Relaxed point defects in MgCd2Se2S (Cmc21)

Each is one defect in a periodic cell, named by the atoms that it adds and removes. Nearby atoms may have rearranged, and its site needn't be the most stable one. Unless it was free, the lattice is the bulk crystal's, which may come from another functional.

One interstitial Ni atom (Cd24Mg12NiS12Se24), relaxed in r2SCAN+rVV10 with the lattice free:
73
Lattice="-12.6867 -0.0185 0.0679 -0.0735 -0.0348 13.7161 18.9358 10.9308 20.4447" pbc="T T T"
S -0.001 1.088 2.437
Se -4.316 1.229 2.531
Se -8.38 1.228 2.577
Se -2.037 2.356 5.938
Se 2.014 2.351 5.947
S -6.382 2.497 5.891
Cd -4.311 1.278 6.697
Cd -8.4 1.225 6.782
Mg -0.017 1.077 6.858
S -0.024 1.09 9.306
Se -4.289 1.353 9.346
S 6.304 4.748 9.262
Se -8.414 1.215 9.431
Se -2.079 4.905 9.394
Se 1.996 4.879 9.366
Cd 2.022 2.358 10.146
Cd -2.017 2.397 10.189
Mg -6.386 2.488 10.313
S -0.066 6.11 12.743
Se -2.135 2.328 12.834
Se 1.954 2.328 12.797
S -6.447 2.486 12.757
Se 4.229 5.978 12.753
Se 8.322 6.012 12.783
Cd -8.462 1.201 13.643
Cd -4.42 1.212 13.586
Cd -2.104 4.859 13.627
Cd 1.98 4.853 13.58
Mg -0.085 1.058 13.71
Mg 6.278 4.74 13.673
S 12.579 8.267 15.989
S 6.281 4.737 16.118
Se 4.423 8.458 16.125
Se 1.973 4.824 16.227
Se 8.409 8.552 16.22
Se -2.112 4.834 16.271
Cd -2.118 2.309 17.001
Cd 1.967 2.306 17.013
Cd 4.219 5.961 16.989
Cd 8.323 6.016 16.959
Mg -6.415 2.48 17.161
Mg -0.053 6.084 17.166
Ni 13.127 8.856 17.934
S 6.191 9.764 19.535
Se 4.181 5.957 19.635
Se 8.266 5.98 19.613
S -0.125 6.113 19.619
Se 14.512 9.631 19.582
Se 10.52 9.619 19.68
Cd 1.918 4.841 20.432
Cd 4.134 8.487 20.351
Cd 8.233 8.504 20.395
Mg 6.24 4.713 20.532
Cd -2.158 4.835 20.457
Mg 12.536 8.335 20.622
S 12.574 8.367 23.039
Se 4.185 8.503 23.022
Se 8.262 8.488 23.045
Cd 4.19 5.979 23.815
Cd 8.264 5.972 23.849
Cd 10.508 9.641 23.806
Cd 14.636 9.651 23.79
Mg 6.232 9.765 23.928
Mg -0.107 6.095 24.022
S 6.257 9.759 26.375
Se 10.521 9.635 26.452
Se 14.636 9.649 26.452
Cd 4.233 8.471 27.19
Mg 12.575 8.364 27.277
Cd 8.284 8.503 27.29
Cd 14.871 9.743 30.313
Cd 10.61 9.645 30.736
Mg 6.291 9.772 30.812
